Relaxed structures from a DFT study of these cases:
- a single Cu adatom on bare GaAs(110)
- a 2-atom Cu cluster on bare GaAs(110)
- a 3-atom Cu cluster on bare GaAs(110)
- a 4-atom Cu cluster on bare GaAs(110)
- a 5-atom Cu cluster on bare GaAs(110)
- a 6-atom Cu cluster on bare GaAs(110)

They can include metastable forms and reference structures, such as a clean host or a free molecule. Learned potentials proposed many of the starting structures, and made any amorphous part.

A slab (As30Cu4Ga30), relaxed in PBEsol with the first 24 atoms held:
64
Lattice="11.9803 0 0 0 11.2952 0 0 0 27" pbc="T T F"
As 1.997 1.584 2
As 5.99 1.584 2
As 9.984 1.584 2
As 1.997 7.231 2
As 5.99 7.231 2
As 9.984 7.231 2
Ga 0 0.396 2.671
Ga 3.993 0.396 2.671
Ga 7.987 0.396 2.671
Ga 0 6.044 2.671
Ga 3.993 6.044 2.671
Ga 7.987 6.044 2.671
Ga 1.997 2.787 4.159
Ga 5.99 2.787 4.159
Ga 9.984 2.787 4.159
As 0 4.21 4.238
As 3.993 4.21 4.238
As 7.987 4.21 4.238
Ga 1.997 8.434 4.159
Ga 5.99 8.434 4.159
Ga 9.984 8.434 4.159
As 0 9.858 4.238
As 3.993 9.858 4.238
As 7.987 9.858 4.238
As 1.997 1.393 6.219
As 5.998 1.429 6.243
As 9.964 1.373 6.19
Ga 4.007 5.672 6.217
Ga 7.988 5.664 6.241
Ga 11.978 5.7 6.194
As 2.008 7.098 6.223
Ga 0 11.261 6.245
Ga 4.008 11.278 6.242
As 6.004 7.117 6.268
As 9.968 7.113 6.261
Ga 7.959 11.243 6.28
Ga 2.037 2.806 8.227
Ga 10.057 2.789 8.158
As 0.065 4.293 8.16
As 3.97 4.318 8.224
As 0.001 9.795 8.23
As 3.977 9.813 8.23
Ga 5.928 2.852 8.262
As 7.991 4.249 8.269
Ga 1.993 8.334 8.365
Ga 5.96 8.359 8.446
Ga 9.983 8.355 8.425
As 7.976 9.872 8.361
Cu 10.119 4.936 9.593
Ga 0.025 0.356 9.756
Ga 3.988 0.361 9.776
Ga 7.981 0.503 9.884
Ga 7.88 6.101 9.969
As 10.09 1.677 10.43
Ga 3.836 5.617 10.376
As 1.995 1.609 10.475
As 5.9 1.663 10.484
Ga 0.329 5.607 10.467
As 5.83 7.141 10.596
As 10.029 7.13 10.587
As 2.037 7.301 10.551
Cu 11.648 3.392 11.048
Cu 4.401 3.408 11.099
Cu 2.057 3.933 11.156

A slab (As30Cu4Ga30), relaxed in rev-vdW-DF2 with the first 24 atoms held:
64
Lattice="11.9803 0 0 0 11.2952 0 0 0 27" pbc="T T F"
As 1.997 1.584 2
As 5.99 1.584 2
As 9.984 1.584 2
As 1.997 7.231 2
As 5.99 7.231 2
As 9.984 7.231 2
Ga 0 0.396 2.671
Ga 3.993 0.396 2.671
Ga 7.987 0.396 2.671
Ga 0 6.044 2.671
Ga 3.993 6.044 2.671
Ga 7.987 6.044 2.671
Ga 1.997 2.787 4.159
Ga 5.99 2.787 4.159
Ga 9.984 2.787 4.159
As 0 4.21 4.238
As 3.993 4.21 4.238
As 7.987 4.21 4.238
Ga 1.997 8.434 4.159
Ga 5.99 8.434 4.159
Ga 9.984 8.434 4.159
As 0 9.858 4.238
As 3.993 9.858 4.238
As 7.987 9.858 4.238
As 9.965 1.388 6.231
Ga 11.978 5.672 6.248
As 1.997 1.408 6.261
As 5.998 1.446 6.287
Ga 4.005 5.647 6.269
Ga 7.989 5.647 6.283
As 2.007 7.096 6.26
As 6.003 7.115 6.304
As 9.969 7.114 6.299
Ga 7.958 11.239 6.316
Ga 0 11.256 6.278
Ga 4.01 11.274 6.275
Ga 10.06 2.785 8.246
Ga 2.04 2.785 8.326
As 0.072 4.3 8.267
As 3.964 4.331 8.327
As 0 9.794 8.282
As 3.981 9.816 8.286
Ga 5.926 2.848 8.355
As 7.992 4.262 8.354
Ga 1.994 8.319 8.437
As 7.977 9.875 8.421
Ga 5.961 8.348 8.514
Ga 9.982 8.345 8.498
Cu 10.141 4.97 9.736
Ga 0.021 0.312 9.887
Ga 4.001 0.322 9.912
Ga 7.983 0.469 10.028
Ga 7.876 6.106 10.118
Ga 3.842 5.628 10.52
As 1.998 1.571 10.601
As 5.905 1.67 10.616
As 10.094 1.677 10.553
Ga 0.354 5.626 10.641
As 5.827 7.188 10.725
As 10.028 7.183 10.722
As 2.049 7.355 10.677
Cu 11.613 3.429 11.305
Cu 4.458 3.461 11.383
Cu 2.071 3.907 11.379

A slab (As30Cu4Ga30), relaxed in PBEsol with the first 24 atoms held:
64
Lattice="11.9803 0 0 0 11.2952 0 0 0 27" pbc="T T F"
As 1.997 1.584 2
As 5.99 1.584 2
As 9.984 1.584 2
As 1.997 7.231 2
As 5.99 7.231 2
As 9.984 7.231 2
Ga 0 0.396 2.671
Ga 3.993 0.396 2.671
Ga 7.987 0.396 2.671
Ga 0 6.044 2.671
Ga 3.993 6.044 2.671
Ga 7.987 6.044 2.671
Ga 1.997 2.787 4.159
Ga 5.99 2.787 4.159
Ga 9.984 2.787 4.159
As 0 4.21 4.238
As 3.993 4.21 4.238
As 7.987 4.21 4.238
Ga 1.997 8.434 4.159
Ga 5.99 8.434 4.159
Ga 9.984 8.434 4.159
As 0 9.858 4.238
As 3.993 9.858 4.238
As 7.987 9.858 4.238
As 2.005 1.423 6.236
As 5.982 1.423 6.236
As 9.984 1.379 6.199
Ga 0.036 5.683 6.202
Ga 3.993 5.655 6.247
Ga 7.952 5.683 6.201
Ga 0.015 11.273 6.241
Ga 7.971 11.273 6.241
As 2.021 7.128 6.268
As 5.966 7.127 6.268
As 9.984 7.087 6.26
Ga 3.993 11.263 6.275
Ga 9.983 2.827 8.168
As 7.999 4.299 8.196
As 11.968 4.3 8.196
As 0.006 9.825 8.242
As 7.98 9.824 8.242
Ga 1.985 2.841 8.251
Ga 6.001 2.841 8.251
As 3.993 4.258 8.283
Ga 1.991 8.366 8.445
Ga 5.996 8.365 8.445
Ga 9.984 8.415 8.415
As 3.994 9.883 8.35
Cu 9.983 5.805 8.667
Ga 8.01 0.396 9.769
Ga 11.956 0.396 9.77
Ga 3.994 0.502 9.885
Ga 3.994 6.072 9.93
Ga 8.005 5.635 10.449
Ga 11.963 5.637 10.448
As 1.901 1.674 10.477
As 6.087 1.675 10.477
As 9.983 1.712 10.455
As 1.94 7.164 10.587
As 6.048 7.163 10.587
As 9.984 7.225 10.597
Cu 0.286 3.356 11.038
Cu 7.709 3.352 11.04
Cu 9.987 4.153 11.06

A slab (As30Cu4Ga30), relaxed in rev-vdW-DF2 with the first 24 atoms held:
64
Lattice="11.9803 0 0 0 11.2952 0 0 0 27" pbc="T T F"
As 1.997 1.584 2
As 5.99 1.584 2
As 9.984 1.584 2
As 1.997 7.231 2
As 5.99 7.231 2
As 9.984 7.231 2
Ga 0 0.396 2.671
Ga 3.993 0.396 2.671
Ga 7.987 0.396 2.671
Ga 0 6.044 2.671
Ga 3.993 6.044 2.671
Ga 7.987 6.044 2.671
Ga 1.997 2.787 4.159
Ga 5.99 2.787 4.159
Ga 9.984 2.787 4.159
As 0 4.21 4.238
As 3.993 4.21 4.238
As 7.987 4.21 4.238
Ga 1.997 8.434 4.159
Ga 5.99 8.434 4.159
Ga 9.984 8.434 4.159
As 0 9.858 4.238
As 3.993 9.858 4.238
As 7.987 9.858 4.238
As 9.984 1.389 6.237
As 2.004 1.442 6.281
As 5.983 1.442 6.281
Ga 3.993 5.642 6.286
Ga 0.027 5.655 6.256
Ga 7.96 5.655 6.256
As 2.016 7.123 6.303
As 5.971 7.123 6.303
As 9.984 7.092 6.297
Ga 0.019 11.268 6.274
Ga 3.993 11.26 6.315
Ga 7.968 11.268 6.273
Ga 1.978 2.841 8.347
Ga 6.01 2.841 8.347
Ga 9.984 2.797 8.264
As 8.014 4.313 8.303
As 11.954 4.312 8.302
As 0.016 9.827 8.295
As 7.971 9.827 8.295
As 3.994 4.274 8.365
As 3.994 9.881 8.415
Ga 1.991 8.345 8.517
Ga 5.996 8.344 8.517
Ga 9.984 8.421 8.489
Cu 9.988 5.825 8.844
Ga 8.003 0.354 9.903
Ga 11.966 0.355 9.903
Ga 3.994 0.462 10.037
Ga 3.994 6.066 10.082
As 1.901 1.677 10.607
As 6.087 1.677 10.606
As 9.984 1.66 10.577
Ga 8.02 5.656 10.629
Ga 11.948 5.656 10.63
As 1.938 7.203 10.72
As 6.05 7.202 10.72
As 9.983 7.309 10.74
Cu 0.35 3.407 11.341
Cu 7.637 3.406 11.341
Cu 9.984 4.085 11.3

A slab (As30Cu5Ga30, net moment 1 μB), relaxed in r2SCAN+rVV10 with the first 24 atoms held:
65
Lattice="11.9803 0 0 0 11.2952 0 0 0 27" pbc="T T F"
As 1.997 1.584 2
As 5.99 1.584 2
As 9.984 1.584 2
As 1.997 7.231 2
As 5.99 7.231 2
As 9.984 7.231 2
Ga 0 0.396 2.671
Ga 3.993 0.396 2.671
Ga 7.987 0.396 2.671
Ga 0 6.044 2.671
Ga 3.993 6.044 2.671
Ga 7.987 6.044 2.671
Ga 1.997 2.787 4.159
Ga 5.99 2.787 4.159
Ga 9.984 2.787 4.159
As 0 4.21 4.238
As 3.993 4.21 4.238
As 7.987 4.21 4.238
Ga 1.997 8.434 4.159
Ga 5.99 8.434 4.159
Ga 9.984 8.434 4.159
As 0 9.858 4.238
As 3.993 9.858 4.238
As 7.987 9.858 4.238
Ga 0.016 0.009 6.248
Ga 3.978 0.026 6.221
Ga 7.929 0.039 6.173
As 5.965 1.479 6.235
Ga 3.985 5.616 6.25
Ga 8.004 5.619 6.246
As 5.994 7.034 6.211
As 10.028 7.007 6.18
As 2.001 7.063 6.231
As 9.995 1.446 6.275
As 1.989 1.47 6.262
Ga 0.047 5.577 6.294
Ga 9.973 8.435 8.13
As 7.944 9.839 8.101
Ga 5.884 8.472 8.193
As 3.982 9.981 8.222
As 4.021 4.188 8.264
As 8.032 4.208 8.269
Ga 2.054 8.467 8.253
As 0.017 9.872 8.258
Ga 2.023 2.719 8.435
Ga 6.029 2.735 8.383
Ga 10.095 2.855 8.392
As 0.082 4.293 8.401
Cu 8.853 0.696 8.615
Ga 3.949 6.028 9.824
Ga 8.021 6.101 9.769
Ga 0.141 0.372 9.96
Cu 9.886 10.28 10.12
As 5.99 7.237 10.412
As 9.929 7.438 10.414
Ga 4.126 11.262 10.408
As 5.956 1.638 10.534
Ga 11.971 5.819 10.458
As 2.039 7.318 10.458
As 10.008 1.443 10.59
As 2.139 1.489 10.579
Ga 7.545 11.129 10.613
Cu 8.113 8.881 11.116
Cu 3.398 9.107 11.172
Cu 5.745 9.506 11.226

A slab (As30Cu5Ga30, net moment 1 μB), relaxed in r2SCAN+rVV10 with the first 24 atoms held:
65
Lattice="11.9803 0 0 0 11.2952 0 0 0 27" pbc="T T F"
As 1.997 1.584 2
As 5.99 1.584 2
As 9.984 1.584 2
As 1.997 7.231 2
As 5.99 7.231 2
As 9.984 7.231 2
Ga 0 0.396 2.671
Ga 3.993 0.396 2.671
Ga 7.987 0.396 2.671
Ga 0 6.044 2.671
Ga 3.993 6.044 2.671
Ga 7.987 6.044 2.671
Ga 1.997 2.787 4.159
Ga 5.99 2.787 4.159
Ga 9.984 2.787 4.159
As 0 4.21 4.238
As 3.993 4.21 4.238
As 7.987 4.21 4.238
Ga 1.997 8.434 4.159
Ga 5.99 8.434 4.159
Ga 9.984 8.434 4.159
As 0 9.858 4.238
As 3.993 9.858 4.238
As 7.987 9.858 4.238
As 2.009 1.423 6.242
As 5.966 1.382 6.201
As 9.986 1.355 6.182
Ga 0.022 5.671 6.211
Ga 3.992 5.663 6.236
Ga 7.974 5.697 6.186
As 9.991 7.103 6.248
Ga 0.027 11.264 6.243
Ga 7.971 11.256 6.248
As 2.009 7.112 6.26
As 5.975 7.113 6.263
Ga 3.97 11.224 6.306
As 8.051 4.244 8.118
Ga 5.992 2.731 8.223
Ga 10.042 2.755 8.169
As 11.971 4.294 8.199
Ga 1.968 2.789 8.299
As 3.984 4.248 8.263
As 0.011 9.834 8.25
As 7.954 9.841 8.265
Ga 2.008 8.379 8.414
Ga 5.946 8.397 8.403
Ga 9.966 8.439 8.372
As 3.976 9.909 8.391
Cu 9.922 5.654 8.847
Cu 6.21 4.987 9.502
Ga 0.034 0.383 9.803
Ga 7.978 0.41 9.798
Ga 3.892 6.062 9.977
Ga 3.997 0.124 10.444
As 9.996 1.608 10.415
As 1.937 1.656 10.491
As 6.065 1.689 10.462
Ga 11.919 5.57 10.52
As 1.869 7.162 10.568
As 6.008 7.152 10.567
As 10.052 7.327 10.567
Ga 8.22 5.687 10.789
Cu 7.608 3.416 11.086
Cu 0.39 3.339 11.171
Cu 10.025 3.942 11.167

A slab (As30Cu5Ga30, net moment 1 μB), relaxed in PBEsol with the first 24 atoms held:
65
Lattice="11.9803 0 0 0 11.2952 0 0 0 27" pbc="T T F"
As 1.997 1.584 2
As 5.99 1.584 2
As 9.984 1.584 2
As 1.997 7.231 2
As 5.99 7.231 2
As 9.984 7.231 2
Ga 0 0.396 2.671
Ga 3.993 0.396 2.671
Ga 7.987 0.396 2.671
Ga 0 6.044 2.671
Ga 3.993 6.044 2.671
Ga 7.987 6.044 2.671
Ga 1.997 2.787 4.159
Ga 5.99 2.787 4.159
Ga 9.984 2.787 4.159
As 0 4.21 4.238
As 3.993 4.21 4.238
As 7.987 4.21 4.238
Ga 1.997 8.434 4.159
Ga 5.99 8.434 4.159
Ga 9.984 8.434 4.159
As 0 9.858 4.238
As 3.993 9.858 4.238
As 7.987 9.858 4.238
Ga 0.017 0.015 6.248
Ga 3.98 0.03 6.22
Ga 7.927 0.045 6.175
As 5.965 1.49 6.243
As 5.994 7.043 6.222
As 10.031 7.001 6.174
As 2.002 7.069 6.238
As 1.991 1.476 6.267
As 9.998 1.453 6.284
Ga 0.053 5.574 6.296
Ga 3.987 5.62 6.252
Ga 8 5.621 6.251
Ga 9.971 8.433 8.121
As 7.938 9.841 8.113
Ga 5.872 8.466 8.228
As 3.979 9.997 8.24
As 4.025 4.185 8.266
As 8.039 4.225 8.286
Ga 2.058 8.466 8.27
As 0.018 9.876 8.261
Ga 2.03 2.707 8.45
Ga 6.043 2.742 8.395
Ga 10.097 2.856 8.413
As 0.093 4.288 8.415
Cu 8.88 0.696 8.578
Ga 3.949 6.043 9.815
Ga 8.022 6.152 9.768
Ga 0.135 0.369 9.97
Cu 9.906 10.248 10.062
As 9.94 7.491 10.436
Ga 4.136 11.287 10.415
Ga 11.962 5.844 10.458
As 2.046 7.333 10.486
As 5.982 7.261 10.465
As 9.972 1.408 10.607
As 2.137 1.495 10.608
As 5.961 1.666 10.558
Ga 7.57 11.158 10.601
Cu 8.095 8.89 11.061
Cu 3.438 9.1 11.117
Cu 5.764 9.551 11.191

A slab (As30Cu5Ga30, net moment 1 μB), relaxed in rev-vdW-DF2 with the first 24 atoms held:
65
Lattice="11.9803 0 0 0 11.2952 0 0 0 27" pbc="T T F"
As 1.997 1.584 2
As 5.99 1.584 2
As 9.984 1.584 2
As 1.997 7.231 2
As 5.99 7.231 2
As 9.984 7.231 2
Ga 0 0.396 2.671
Ga 3.993 0.396 2.671
Ga 7.987 0.396 2.671
Ga 0 6.044 2.671
Ga 3.993 6.044 2.671
Ga 7.987 6.044 2.671
Ga 1.997 2.787 4.159
Ga 5.99 2.787 4.159
Ga 9.984 2.787 4.159
As 0 4.21 4.238
As 3.993 4.21 4.238
As 7.987 4.21 4.238
Ga 1.997 8.434 4.159
Ga 5.99 8.434 4.159
Ga 9.984 8.434 4.159
As 0 9.858 4.238
As 3.993 9.858 4.238
As 7.987 9.858 4.238
Ga 7.934 0.016 6.235
As 10.023 7.035 6.239
Ga 0.026 0.01 6.271
Ga 3.986 0.008 6.273
As 9.988 1.44 6.303
As 1.999 1.482 6.3
As 5.972 1.49 6.287
Ga 0.032 5.567 6.338
Ga 3.983 5.611 6.287
Ga 8.005 5.618 6.286
As 1.996 7.069 6.272
As 5.99 7.05 6.26
Ga 9.975 8.481 8.226
As 7.922 9.859 8.218
As 4.009 4.187 8.33
As 8.043 4.213 8.345
Ga 2.048 8.454 8.334
Ga 5.869 8.454 8.303
As 0.031 9.892 8.305
As 3.976 10.004 8.34
Ga 2.005 2.701 8.518
Ga 6.033 2.729 8.481
Ga 10.093 2.803 8.451
As 0.064 4.287 8.486
Cu 8.823 0.661 8.871
Ga 8.036 6.116 9.892
Ga 3.902 6.002 9.959
Ga 0.122 0.32 10.089
Ga 4.085 0.016 10.555
Ga 11.916 5.774 10.638
As 5.97 7.216 10.561
As 1.987 7.332 10.595
As 9.927 7.537 10.57
Cu 9.798 10.287 10.572
As 2.093 1.536 10.731
As 5.905 1.736 10.712
As 10.018 1.459 10.789
Ga 7.436 11.153 10.854
Cu 7.967 8.833 11.285
Cu 3.265 9.159 11.353
Cu 5.623 9.504 11.402

A slab (As30Cu5Ga30, net moment 1 μB), relaxed in PBEsol with the first 24 atoms held:
65
Lattice="11.9803 0 0 0 11.2952 0 0 0 27" pbc="T T F"
As 1.997 1.584 2
As 5.99 1.584 2
As 9.984 1.584 2
As 1.997 7.231 2
As 5.99 7.231 2
As 9.984 7.231 2
Ga 0 0.396 2.671
Ga 3.993 0.396 2.671
Ga 7.987 0.396 2.671
Ga 0 6.044 2.671
Ga 3.993 6.044 2.671
Ga 7.987 6.044 2.671
Ga 1.997 2.787 4.159
Ga 5.99 2.787 4.159
Ga 9.984 2.787 4.159
As 0 4.21 4.238
As 3.993 4.21 4.238
As 7.987 4.21 4.238
Ga 1.997 8.434 4.159
Ga 5.99 8.434 4.159
Ga 9.984 8.434 4.159
As 0 9.858 4.238
As 3.993 9.858 4.238
As 7.987 9.858 4.238
As 2.01 1.431 6.247
As 5.968 1.388 6.205
As 9.986 1.366 6.193
Ga 0.023 5.672 6.212
Ga 3.993 5.666 6.237
Ga 7.972 5.699 6.189
Ga 0.027 11.273 6.244
As 2.008 7.117 6.265
As 5.974 7.119 6.267
As 9.991 7.105 6.256
Ga 3.97 11.228 6.308
Ga 7.973 11.26 6.251
As 8.063 4.27 8.149
Ga 5.994 2.729 8.238
Ga 10.039 2.757 8.201
As 11.963 4.306 8.217
Ga 1.964 2.789 8.314
As 3.984 4.254 8.27
As 0.016 9.84 8.252
As 7.946 9.843 8.269
Ga 2.008 8.37 8.428
Ga 5.945 8.381 8.419
Ga 9.969 8.457 8.378
As 3.976 9.9 8.397
Cu 9.931 5.748 8.769
Cu 6.174 4.966 9.513
Ga 0.024 0.407 9.797
Ga 7.974 0.43 9.795
Ga 3.885 6.072 9.976
Ga 3.99 0.142 10.434
As 9.989 1.631 10.464
As 1.926 1.674 10.519
As 6.06 1.708 10.49
Ga 11.902 5.583 10.507
As 6.019 7.141 10.585
As 1.856 7.169 10.593
As 10.054 7.345 10.576
Ga 8.226 5.688 10.74
Cu 7.639 3.403 11.008
Cu 0.346 3.326 11.105
Cu 10.015 3.978 11.121

A slab (As30Cu5Ga30, net moment 1 μB), relaxed in rev-vdW-DF2 with the first 24 atoms held:
65
Lattice="11.9803 0 0 0 11.2952 0 0 0 27" pbc="T T F"
As 1.997 1.584 2
As 5.99 1.584 2
As 9.984 1.584 2
As 1.997 7.231 2
As 5.99 7.231 2
As 9.984 7.231 2
Ga 0 0.396 2.671
Ga 3.993 0.396 2.671
Ga 7.987 0.396 2.671
Ga 0 6.044 2.671
Ga 3.993 6.044 2.671
Ga 7.987 6.044 2.671
Ga 1.997 2.787 4.159
Ga 5.99 2.787 4.159
Ga 9.984 2.787 4.159
As 0 4.21 4.238
As 3.993 4.21 4.238
As 7.987 4.21 4.238
Ga 1.997 8.434 4.159
Ga 5.99 8.434 4.159
Ga 9.984 8.434 4.159
As 0 9.858 4.238
As 3.993 9.858 4.238
As 7.987 9.858 4.238
As 9.988 1.371 6.229
Ga 7.975 5.673 6.236
As 2.009 1.445 6.292
As 5.968 1.407 6.254
Ga 0.015 5.645 6.265
Ga 3.991 5.653 6.276
As 2.002 7.113 6.298
As 5.977 7.117 6.304
As 9.99 7.108 6.293
Ga 3.971 11.224 6.347
Ga 0.031 11.263 6.278
Ga 7.97 11.255 6.285
As 8.082 4.26 8.234
Ga 5.985 2.733 8.334
Ga 10.052 2.72 8.288
As 11.95 4.321 8.325
As 0.021 9.841 8.314
As 7.943 9.848 8.33
Ga 1.96 2.788 8.403
As 3.98 4.269 8.351
Ga 2.016 8.359 8.49
Ga 5.94 8.377 8.488
Ga 9.966 8.448 8.453
As 3.975 9.912 8.464
Cu 9.892 5.764 8.964
Cu 6.255 5.048 9.618
Ga 0.043 0.369 9.938
Ga 7.964 0.398 9.931
Ga 3.885 6.059 10.121
Ga 3.998 0.085 10.603
As 9.993 1.601 10.583
As 1.943 1.68 10.649
As 6.057 1.72 10.619
Ga 11.91 5.609 10.679
As 1.865 7.218 10.72
As 6.007 7.201 10.725
As 10.072 7.424 10.734
Ga 8.243 5.75 11.011
Cu 7.596 3.454 11.25
Cu 10.025 3.96 11.337
Cu 0.409 3.366 11.355

A slab (As30Cu6Ga30), relaxed in r2SCAN+rVV10 with the first 24 atoms held:
66
Lattice="11.9803 0 0 0 11.2952 0 0 0 27" pbc="T T F"
As 1.997 1.584 2
As 5.99 1.584 2
As 9.984 1.584 2
As 1.997 7.231 2
As 5.99 7.231 2
As 9.984 7.231 2
Ga 0 0.396 2.671
Ga 3.993 0.396 2.671
Ga 7.987 0.396 2.671
Ga 0 6.044 2.671
Ga 3.993 6.044 2.671
Ga 7.987 6.044 2.671
Ga 1.997 2.787 4.159
Ga 5.99 2.787 4.159
Ga 9.984 2.787 4.159
As 0 4.21 4.238
As 3.993 4.21 4.238
As 7.987 4.21 4.238
Ga 1.997 8.434 4.159
Ga 5.99 8.434 4.159
Ga 9.984 8.434 4.159
As 0 9.858 4.238
As 3.993 9.858 4.238
As 7.987 9.858 4.238
As 2.03 1.396 6.211
As 5.996 1.405 6.231
As 10.006 1.393 6.209
Ga 7.971 5.647 6.235
Ga 3.998 5.658 6.229
Ga 11.962 5.686 6.197
As 1.991 7.095 6.241
As 5.985 7.097 6.23
As 9.966 7.103 6.243
Ga 7.995 11.284 6.235
Ga 0.023 11.256 6.27
Ga 4.018 11.259 6.254
As 0.007 4.14 8.089
Ga 2.042 2.789 8.224
As 7.94 4.096 8.16
As 4.07 4.21 8.215
Ga 6.011 8.534 8.24
Ga 9.966 2.712 8.267
Ga 1.994 8.502 8.281
Ga 10.014 8.518 8.287
As 3.98 9.931 8.316
As 8.001 9.949 8.28
Ga 5.949 2.617 8.378
As 0.013 9.984 8.362
Ga 0.155 5.837 9.731
Ga 7.997 5.881 9.717
Ga 4.203 6.031 9.79
Ga 7.852 0.282 10.218
Ga 11.892 0.437 10.228
Ga 3.817 0.152 10.3
As 10.082 6.935 10.285
As 2.114 7.056 10.398
As 6.202 7.31 10.439
As 9.832 1.827 10.529
As 1.87 2.01 10.488
As 5.829 1.55 10.58
Cu 7.795 9.289 11.037
Cu 2.482 9.199 11.164
Cu 9.851 10.861 11.378
Cu 1.917 0.046 11.679
Cu 0.118 9.793 11.703
Cu 9.968 8.633 11.767

A slab (As30Cu6Ga30), relaxed in r2SCAN+rVV10 with the first 24 atoms held:
66
Lattice="11.9803 0 0 0 11.2952 0 0 0 27" pbc="T T F"
As 1.997 1.584 2
As 5.99 1.584 2
As 9.984 1.584 2
As 1.997 7.231 2
As 5.99 7.231 2
As 9.984 7.231 2
Ga 0 0.396 2.671
Ga 3.993 0.396 2.671
Ga 7.987 0.396 2.671
Ga 0 6.044 2.671
Ga 3.993 6.044 2.671
Ga 7.987 6.044 2.671
Ga 1.997 2.787 4.159
Ga 5.99 2.787 4.159
Ga 9.984 2.787 4.159
As 0 4.21 4.238
As 3.993 4.21 4.238
As 7.987 4.21 4.238
Ga 1.997 8.434 4.159
Ga 5.99 8.434 4.159
Ga 9.984 8.434 4.159
As 0 9.858 4.238
As 3.993 9.858 4.238
As 7.987 9.858 4.238
As 1.998 1.4 6.223
As 6.006 1.386 6.203
As 10.012 1.392 6.212
Ga 3.976 5.658 6.226
Ga 7.97 5.682 6.203
Ga 11.97 5.665 6.227
As 1.983 7.098 6.232
As 5.974 7.104 6.244
As 9.971 7.106 6.249
Ga 3.999 11.279 6.231
Ga 8.005 11.25 6.28
Ga 0.019 11.254 6.258
As 3.954 4.115 8.145
As 7.987 4.115 8.086
Ga 10.027 2.772 8.235
As 0.064 4.213 8.207
Ga 2.02 8.534 8.243
Ga 1.965 2.654 8.337
Ga 5.957 2.699 8.262
Ga 6.016 8.508 8.295
Ga 9.973 8.506 8.304
As 11.968 9.928 8.32
As 4.007 9.95 8.275
As 7.989 9.977 8.373
Ga 8.128 5.798 9.737
Ga 3.995 5.885 9.722
Ga 0.211 6.021 9.804
Ga 3.851 0.277 10.204
Ga 11.863 0.254 10.203
Ga 7.871 0.394 10.249
As 6.084 6.916 10.286
As 10.086 7.031 10.373
As 2.203 7.316 10.445
As 1.873 1.616 10.55
As 5.846 1.83 10.526
As 9.831 1.966 10.505
Cu 3.785 9.306 11.09
Cu 5.797 10.889 11.432
Cu 10.173 8.982 11.549
Cu 9.99 11.23 11.585
Cu 6.003 8.655 11.714
Cu 8.014 9.96 11.965

A slab (As30Cu6Ga30), relaxed in r2SCAN+rVV10 with the first 24 atoms held:
66
Lattice="11.9803 0 0 0 11.2952 0 0 0 27" pbc="T T F"
As 1.997 1.584 2
As 5.99 1.584 2
As 9.984 1.584 2
As 1.997 7.231 2
As 5.99 7.231 2
As 9.984 7.231 2
Ga 0 0.396 2.671
Ga 3.993 0.396 2.671
Ga 7.987 0.396 2.671
Ga 0 6.044 2.671
Ga 3.993 6.044 2.671
Ga 7.987 6.044 2.671
Ga 1.997 2.787 4.159
Ga 5.99 2.787 4.159
Ga 9.984 2.787 4.159
As 0 4.21 4.238
As 3.993 4.21 4.238
As 7.987 4.21 4.238
Ga 1.997 8.434 4.159
Ga 5.99 8.434 4.159
Ga 9.984 8.434 4.159
As 0 9.858 4.238
As 3.993 9.858 4.238
As 7.987 9.858 4.238
As 2.025 1.392 6.214
As 5.99 1.399 6.223
As 9.998 1.385 6.203
Ga 3.979 5.666 6.226
Ga 7.966 5.657 6.226
Ga 11.961 5.684 6.202
As 1.981 7.108 6.25
As 5.973 7.097 6.231
As 9.964 7.105 6.245
Ga 7.992 11.279 6.232
Ga 0.018 11.25 6.279
Ga 4.012 11.253 6.258
As 0.001 4.116 8.084
As 7.946 4.114 8.145
Ga 2.038 2.77 8.238
As 4.056 4.211 8.204
Ga 6.012 8.533 8.241
Ga 5.957 2.652 8.337
Ga 9.951 2.702 8.26
Ga 1.987 8.506 8.308
Ga 10.01 8.51 8.296
As 3.982 9.928 8.319
As 7.999 9.95 8.279
As 0.002 9.979 8.373
Ga 0.142 5.797 9.737
Ga 7.993 5.884 9.722
Ga 4.206 6.019 9.802
Ga 3.88 0.236 10.221
Ga 7.847 0.289 10.203
Ga 11.865 0.4 10.248
As 10.08 6.919 10.29
As 2.1 7.027 10.377
As 6.198 7.313 10.442
As 9.841 1.833 10.526
As 1.838 1.978 10.511
As 5.862 1.616 10.552
Cu 7.782 9.304 11.051
Cu 9.797 10.889 11.422
Cu 2.214 8.995 11.519
Cu 1.996 11.236 11.575
Cu 9.983 8.655 11.723
Cu 0.033 9.941 11.932

A slab (As30Cu6Ga30), relaxed in r2SCAN+rVV10 with the first 24 atoms held:
66
Lattice="11.9803 0 0 0 11.2952 0 0 0 27" pbc="T T F"
As 1.997 1.584 2
As 5.99 1.584 2
As 9.984 1.584 2
As 1.997 7.231 2
As 5.99 7.231 2
As 9.984 7.231 2
Ga 0 0.396 2.671
Ga 3.993 0.396 2.671
Ga 7.987 0.396 2.671
Ga 0 6.044 2.671
Ga 3.993 6.044 2.671
Ga 7.987 6.044 2.671
Ga 1.997 2.787 4.159
Ga 5.99 2.787 4.159
Ga 9.984 2.787 4.159
As 0 4.21 4.238
As 3.993 4.21 4.238
As 7.987 4.21 4.238
Ga 1.997 8.434 4.159
Ga 5.99 8.434 4.159
Ga 9.984 8.434 4.159
As 0 9.858 4.238
As 3.993 9.858 4.238
As 7.987 9.858 4.238
As 2.006 1.428 6.242
As 5.983 1.366 6.189
As 10.004 1.373 6.195
Ga 0.019 5.671 6.216
Ga 3.984 5.66 6.232
Ga 7.948 5.689 6.203
As 9.977 7.09 6.25
Ga 7.999 11.267 6.236
As 2.005 7.113 6.26
As 5.964 7.131 6.278
Ga 3.969 11.241 6.277
Ga 0.035 11.254 6.251
Ga 5.893 2.796 8.147
Ga 10.02 2.797 8.174
Ga 2.005 2.87 8.248
As 7.99 4.243 8.153
As 11.968 4.315 8.222
As 0.041 9.797 8.249
As 7.978 9.857 8.248
As 3.976 4.348 8.27
As 3.967 9.843 8.339
Ga 9.983 8.434 8.363
Ga 2.011 8.258 8.488
Ga 6 8.383 8.465
Cu 9.859 5.608 8.925
Cu 6.131 5.087 9.483
Ga 8.05 0.394 9.806
Ga 11.96 0.367 9.761
Ga 3.903 0.421 9.894
As 6.01 1.605 10.41
As 1.884 1.679 10.466
As 10.002 1.69 10.455
Ga 11.976 5.613 10.532
As 1.977 7.09 10.637
As 5.987 7.223 10.605
As 10.097 7.333 10.562
Ga 3.932 5.607 10.677
Ga 8.119 5.869 10.852
Cu 7.519 3.568 11.072
Cu 0.283 3.366 11.211
Cu 9.934 4.075 11.176
Cu 5.031 3.621 11.267
